Computed properties of Lu3NiGa2Al3 (P-62m)

Lu3NiGa2Al3 was built from Sc3NiGa2Al3 (P-62m; itself a constructed crystal) by replacing Sc by Lu.

The geometry is from r2SCAN (VASP, 500 eV cutoff) under symmetry constraints. Values from the machine-learned potential SevenNet-l3i5 follow a separate relaxation.

Computing times, on virtual CPUs of a shared Intel Xeon server
Method | k-points | One run
r2SCAN (VASP) | 6×6×8 | not given
r2SCAN (GPAW) | 6×6×8 | 26 min on 8 CPUs
SCAN (VASP) | 6×6×8 | not given
TM (VASP) | 6×6×8 | not given
SevenNet-l3i5 | n/a | under 1 s on 1 CPU
PBEsol+DMFT (w2dynamics) | 8×6×6 | not given
One run is the wall time to compute the 9-atom cell from scratch, at fixed geometry with those k-points, plus any analysis of its bands, orbitals and charges, which differs between methods. DMFT's k-points and times are for primitive cells, which can have fewer atoms, and one run covers its bands and all the iterations of its loop.

The properties listed below are for a state with no moment on Ni. The density of states is a broadened average over interpolated bands, and can be 20% or more from the value at the Fermi level itself.

The crystal is hexagonal (P-62m). Its primitive cell in POSCAR format:
Lu3NiGa2Al3
1.0
6.7551 0 0
-3.3776 5.8501 0
0 0 4.1635
Al Lu Ni Ga
3 3 1 2
Direct
0.7678 0 0.5
0.2322 0.2322 0.5
0 0.7678 0.5
0.4107 0 0
0.5893 0.5893 0
0 0.4107 0
0 0 0
0.3333 0.6667 0.5
0.6667 0.3333 0.5

Property | Method and value
Formation energy (eV/atom) | r2SCAN gives −0.740, SevenNet-l3i5 gives −0.660
Volume per atom (Å³) | r2SCAN gives 18.28, SevenNet-l3i5 gives 18.77
Bulk modulus (GPa) | SevenNet-l3i5 gives 88
Density of states at E_F (states/eV per atom) | r2SCAN gives 0.25

It has no band gap in r2SCAN. Dynamical mean-field theory (PBEsol+DMFT in w2dynamics; U = 8.5 eV and J = 0.93 eV on Ni d; no 4f states) describes the paramagnet at 600 K. Such results depend on U and J. The paramagnet is a Fermi liquid. It has a mass enhancement of 1.0 and no large unscreened d moment.

At 0 K, SevenNet-l3i5 finds no imaginary vibration in a supercell of 72 atoms.